Relaxed crystal structures

Ba12CaAu7 (R-3), relaxed in r2SCAN:
{"group": "R-3", "cell": {"a": 16.849, "c": 11.409}, "sites": [["Ba", "18f", 0.0222, 0.4383, 0.6623], ["Ba", "18f", 0.0478, 0.8788, 0.3216], ["Ca", "3a", 0, 0, 0], ["Au", "3b", 0, 0, 0.5], ["Au", "18f", 0.0473, 0.8717, 0.8478]]}

Ra12CaAu7 (R-3), relaxed in r2SCAN:
{"group": "R-3", "cell": {"a": 17.271, "c": 11.685}, "sites": [["Ra", "18f", 0.0226, 0.438, 0.6616], ["Ra", "18f", 0.0478, 0.8787, 0.3218], ["Ca", "3a", 0, 0, 0], ["Au", "3b", 0, 0, 0.5], ["Au", "18f", 0.047, 0.873, 0.8488]]}

Ba12SrAu7 (R-3), relaxed in r2SCAN:
{"group": "R-3", "cell": {"a": 16.928, "c": 11.513}, "sites": [["Ba", "18f", 0.0256, 0.4398, 0.662], ["Ba", "18f", 0.0481, 0.8785, 0.3254], ["Sr", "3a", 0, 0, 0], ["Au", "3b", 0, 0, 0.5], ["Au", "18f", 0.0485, 0.8687, 0.8391]]}

Ba12MgAu7 (R-3), relaxed in r2SCAN:
{"group": "R-3", "cell": {"a": 17.436, "c": 9.899}, "sites": [["Ba", "18f", -0.0064, 0.4237, 0.6685], ["Ba", "18f", 0.0427, 0.8809, 0.282], ["Mg", "3a", 0, 0, 0], ["Au", "3b", 0, 0, 0.5], ["Au", "18f", 0.0456, 0.8694, 0.9204]]}

LiBa12Au7 (R-3), no spin, relaxed in r2SCAN:
{"group": "R-3", "cell": {"a": 17.383, "c": 9.817}, "sites": [["Ba", "18f", -0.0079, 0.4227, 0.6684], ["Ba", "18f", 0.0428, 0.8808, 0.2811], ["Li", "3a", 0, 0, 0], ["Au", "3b", 0, 0, 0.5], ["Au", "18f", 0.0454, 0.8698, 0.9251]]}

Sr12CaAu7 (R-3), relaxed in r2SCAN:
{"group": "R-3", "cell": {"a": 16.005, "c": 10.878}, "sites": [["Sr", "18f", 0.0222, 0.4365, 0.6634], ["Sr", "18f", 0.0479, 0.8756, 0.326], ["Ca", "3a", 0, 0, 0], ["Au", "3b", 0, 0, 0.5], ["Au", "18f", 0.048, 0.8692, 0.8423]]}

Ca13Au7 (R-3), relaxed in r2SCAN:
{"group": "R-3", "cell": {"a": 15.041, "c": 10.268}, "sites": [["Ca", "18f", 0.0286, 0.4382, 0.6654], ["Ca", "18f", 0.0501, 0.8709, 0.3357], ["Ca", "3a", 0, 0, 0], ["Au", "3b", 0, 0, 0.5], ["Au", "18f", 0.05, 0.8683, 0.8271]]}
